Relaxed surfaces of Zn2SbN3 (Cmc21)

Miller indices refer to the conventional cell with roughly a = 9.9 Å, b = 5.7 Å, c = 5.4 Å. A slab's termination, or an adsorbate's site, needn't be the most stable one. Unless it was free, the lattice is the bulk crystal's, which may come from another functional.

A (100) slab with O added as an adsorbate (12 N, 1 O, 4 Sb and 8 Zn atoms), relaxed in r2SCAN+rVV10 with the first 12 atoms held:
25
Lattice="5.3825 0 0 0 5.7313 0 0 0 22.685" pbc="T T F"
N 0.691 1.881 5.939
N 3.382 3.85 5.939
Zn 2.58 2.107 6.134
Zn 5.271 3.624 6.134
N 3.417 0.916 7.583
Sb 0.07 1.005 7.57
Sb 2.761 4.726 7.57
N 0.726 4.815 7.583
N 0.663 1.875 9.242
N 3.355 3.857 9.242
Zn 2.683 1.96 9.334
Zn 5.374 3.771 9.334
Zn 5.363 0.917 10.851
N 3.349 0.984 10.944
N 0.669 4.759 10.932
Zn 2.689 4.815 10.864
Sb 2.777 1.829 12.636
N 0.744 1.966 12.624
N 3.389 3.764 12.573
Sb 0.043 3.886 12.592
Zn 0 0.854 14.112
N 3.449 0.948 14.234
Zn 2.991 4.825 14.368
N 0.328 4.664 14.495
O 1.425 4.031 15.086

A (100) slab with O added as an adsorbate (12 N, 1 O, 4 Sb and 8 Zn atoms), relaxed in r2SCAN+rVV10 with the first 12 atoms held:
25
Lattice="5.3825 0 0 0 5.7313 0 0 0 22.685" pbc="T T F"
N 0.691 1.881 5.939
N 3.382 3.85 5.939
Zn 2.58 2.107 6.134
Zn 5.271 3.624 6.134
N 3.417 0.916 7.583
Sb 0.07 1.005 7.57
Sb 2.761 4.726 7.57
N 0.726 4.815 7.583
N 0.663 1.875 9.242
N 3.355 3.857 9.242
Zn 2.683 1.96 9.334
Zn 5.374 3.771 9.334
Zn 5.376 0.896 10.844
N 3.359 0.966 10.922
Zn 2.671 4.804 10.855
N 0.653 4.741 10.974
N 3.398 3.761 12.519
Sb 2.791 1.823 12.6
N 0.766 1.969 12.6
Sb 0.053 3.857 12.649
Zn 5.331 0.925 14.11
N 3.415 0.949 14.23
Zn 2.871 4.818 14.212
N 0.821 4.894 14.232
O 5.098 3.882 14.734

A (100) slab with S added as an adsorbate (12 N, 1 S, 4 Sb and 8 Zn atoms), relaxed in r2SCAN+rVV10 with the first 12 atoms held:
25
Lattice="5.3825 0 0 0 5.7313 0 0 0 22.685" pbc="T T F"
N 0.691 1.881 5.939
N 3.382 3.85 5.939
Zn 2.58 2.107 6.134
Zn 5.271 3.624 6.134
N 3.417 0.916 7.583
Sb 0.07 1.005 7.57
Sb 2.761 4.726 7.57
N 0.726 4.815 7.583
N 0.663 1.875 9.242
N 3.355 3.857 9.242
Zn 2.683 1.96 9.334
Zn 5.374 3.771 9.334
Zn 0.002 0.935 10.871
N 0.648 4.767 10.929
Zn 2.661 4.811 10.852
N 3.359 0.967 10.956
N 0.697 1.997 12.546
Sb 2.726 1.866 12.581
N 3.404 3.779 12.616
Sb 0.062 3.944 12.626
Zn 2.564 4.765 14.204
N 0.626 4.863 14.232
N 3.336 0.967 14.32
Zn 0.15 1.019 14.401
S 2.229 1.931 15.426

A (100) slab (12 N, 4 Sb and 8 Zn atoms), relaxed in r2SCAN+rVV10 with the first 12 atoms held:
24
Lattice="5.3825 0 0 0 5.7313 0 0 0 22.685" pbc="T T F"
N 0.691 1.881 5.939
N 3.382 3.85 5.939
Zn 2.58 2.107 6.134
Zn 5.271 3.624 6.134
N 3.417 0.916 7.583
Sb 0.07 1.005 7.57
Sb 2.761 4.726 7.57
N 0.726 4.815 7.583
N 0.663 1.875 9.242
N 3.355 3.857 9.242
Zn 2.683 1.96 9.334
Zn 5.374 3.771 9.334
Zn 5.373 0.906 10.851
N 3.354 0.991 10.944
N 0.662 4.74 10.944
Zn 2.682 4.826 10.851
N 0.725 1.949 12.604
Sb 2.76 1.86 12.616
N 3.418 3.781 12.604
Sb 0.069 3.871 12.615
Zn 5.268 0.756 14.05
Zn 2.578 4.973 14.05
N 3.379 0.985 14.247
N 0.689 4.746 14.247

A (100) slab (12 N, 4 Sb and 8 Zn atoms), relaxed in HSE06+D4 with the first 12 atoms held:
24
Lattice="5.3825 0 0 0 5.7313 0 0 0 22.685" pbc="T T F"
N 0.691 1.881 5.939
N 3.382 3.85 5.939
Zn 2.58 2.107 6.134
Zn 5.271 3.624 6.134
N 3.417 0.916 7.583
Sb 0.07 1.005 7.57
Sb 2.761 4.726 7.57
N 0.726 4.815 7.583
N 0.663 1.875 9.242
N 3.355 3.857 9.242
Zn 2.683 1.96 9.334
Zn 5.374 3.771 9.334
Zn 5.372 0.903 10.846
Zn 2.681 4.828 10.846
N 3.352 0.994 10.943
N 0.661 4.737 10.943
Sb 2.762 1.866 12.593
N 0.741 1.967 12.583
N 3.432 3.765 12.583
Sb 0.07 3.866 12.593
Zn 5.278 0.766 14.027
Zn 2.587 4.965 14.027
N 3.383 0.984 14.201
N 0.692 4.747 14.201

A (100) slab with O added as an adsorbate (12 N, 1 O, 4 Sb and 8 Zn atoms), relaxed in HSE06+D4 with the first 12 atoms held:
25
Lattice="5.3825 0 0 0 5.7313 0 0 0 22.685" pbc="T T F"
N 0.691 1.881 5.939
N 3.382 3.85 5.939
Zn 2.58 2.107 6.134
Zn 5.271 3.624 6.134
N 3.417 0.916 7.583
Sb 0.07 1.005 7.57
Sb 2.761 4.726 7.57
N 0.726 4.815 7.583
N 0.663 1.875 9.242
N 3.355 3.857 9.242
Zn 2.683 1.96 9.334
Zn 5.374 3.771 9.334
Zn 5.359 0.91 10.842
N 3.344 0.985 10.941
N 0.666 4.753 10.942
Zn 2.688 4.82 10.858
N 3.41 3.744 12.544
Sb 2.773 1.837 12.609
N 0.756 1.974 12.601
Sb 0.039 3.861 12.562
Zn 5.368 0.869 14.095
N 3.436 0.953 14.188
Zn 2.999 4.822 14.341
N 0.326 4.674 14.394
O 1.41 4.035 15.011

A (100) slab with S added as an adsorbate (12 N, 1 S, 4 Sb and 8 Zn atoms), relaxed in HSE06+D4 with the first 12 atoms held:
25
Lattice="5.3825 0 0 0 5.7313 0 0 0 22.685" pbc="T T F"
N 0.691 1.881 5.939
N 3.382 3.85 5.939
Zn 2.58 2.107 6.134
Zn 5.271 3.624 6.134
N 3.417 0.916 7.583
Sb 0.07 1.005 7.57
Sb 2.761 4.726 7.57
N 0.726 4.815 7.583
N 0.663 1.875 9.242
N 3.355 3.857 9.242
Zn 2.683 1.96 9.334
Zn 5.374 3.771 9.334
Zn 2.662 4.82 10.845
Zn 5.381 0.929 10.863
N 0.648 4.764 10.926
N 3.355 0.975 10.961
N 0.715 2.015 12.523
Sb 2.726 1.88 12.563
N 3.426 3.765 12.597
Sb 0.067 3.936 12.599
Zn 2.573 4.772 14.17
N 0.638 4.859 14.183
N 3.334 0.977 14.266
Zn 0.149 1.009 14.36
S 2.244 1.928 15.377
